Relaxed structures: R3m KNO3(11-20) on P63/mmc MoS2(0001)

2 cells of KNO3(11-20) on 6 of MoS2(0001), with [1-102] along [11-20]; the film is strained by +1.1% and +0.1% in the plane and +0.3% along its normal. The learned potential PET-MAD placed the film on the substrate, for up to three pairs of terminations. DFT then relaxed up to 6 Å on each side of the interface, with the rest of the substrate held and the rest of the film rigid, and the same atoms of each slab alone.

The strained slab of R3m KNO3(11-20) alone (14 K, 14 N and 42 O atoms), relaxed in r2SCAN+rVV10:
70
Lattice="-6.3495 0 0 1.5874 -8.2483 0 0 0 32" pbc="T T F"
O -2.602 -4.984 6.994
O -3.395 -0.86 6.994
K -0.61 -6.731 7.829
O -4.317 -6.014 7.846
K -1.403 -2.607 7.829
O -5.111 -1.891 7.845
N -3.443 -5.123 7.913
N -4.237 -1 7.913
O -3.38 -4.381 8.929
O -4.173 -0.257 8.929
O -0.231 -4.416 9.445
O -1.025 -0.292 9.445
K -3.88 -6.738 10.547
O -1.174 -6.051 10.519
N -0.571 -4.95 10.528
K -4.674 -2.614 10.547
O -1.968 -1.927 10.52
N -1.365 -0.826 10.528
O -0.267 -4.408 11.614
O -1.061 -0.284 11.615
O -3.309 -4.499 12.176
O -4.103 -0.374 12.176
K -0.735 -6.734 13.271
O -4.589 -5.862 13.274
N -3.747 -4.941 13.273
K -1.529 -2.61 13.271
O -5.382 -1.738 13.274
N -4.541 -0.817 13.273
O -3.306 -4.498 14.369
O -4.1 -0.374 14.369
O -0.135 -4.499 14.903
O -0.928 -0.374 14.903
K -3.91 -6.734 15.999
O -1.414 -5.862 16.002
N -0.572 -4.941 16.001
K -4.704 -2.61 15.999
O -2.208 -1.738 16.002
N -1.366 -0.817 16.001
O -0.132 -4.498 17.097
O -0.925 -0.374 17.097
O -3.309 -4.499 17.631
O -4.103 -0.374 17.631
K -0.735 -6.734 18.726
O -4.589 -5.862 18.729
N -3.747 -4.941 18.728
K -1.529 -2.61 18.726
O -5.382 -1.738 18.729
N -4.541 -0.817 18.728
O -3.306 -4.498 19.824
O -4.1 -0.374 19.824
O -0.265 -4.4 20.397
O -1.059 -0.276 20.397
K -3.862 -6.751 21.463
O -1.164 -6.049 21.483
N -0.564 -4.949 21.479
K -4.656 -2.627 21.463
O -1.958 -1.925 21.483
N -1.358 -0.825 21.479
O -0.219 -4.425 22.562
O -1.012 -0.3 22.562
O -3.362 -4.398 23.088
O -4.156 -0.274 23.088
N -3.432 -5.128 24.112
N -4.225 -1.004 24.112
K -0.597 -6.734 24.184
O -4.306 -6.014 24.182
K -1.39 -2.61 24.184
O -5.1 -1.89 24.182
O -2.594 -4.984 25.031
O -3.388 -0.86 25.031
